Relaxed structures: PdSn4 with Au on 1 of 4 Pd sites

The cell and atoms relaxed within their starting symmetry. The learned potential PET-MAD chose the sites of any additives.

The crystal (AuPd3Sn16), relaxed in r2SCAN:
{"group": "C2", "cell": {"a": 13.021, "b": 12.946, "c": 6.649, "beta": 119.27}, "sites": [["Au", "2a", 0, 0.2504, 0], ["Pd", "2a", 0, 0.7497, 0], ["Pd", "4c", 0.2498, 0.5, 0.9999], ["Sn", "4c", 0.0213, 0.5838, 0.7486], ["Sn", "4c", 0.0241, 0.0801, 0.7474], ["Sn", "4c", 0.1025, 0.8329, 0.7481], ["Sn", "4c", 0.1049, 0.3366, 0.7427], ["Sn", "4c", 0.1453, 0.9164, 0.2468], ["Sn", "4c", 0.152, 0.4198, 0.2575], ["Sn", "4c", 0.2279, 0.667, 0.2496], ["Sn", "4c", 0.234, 0.1634, 0.2597]]}
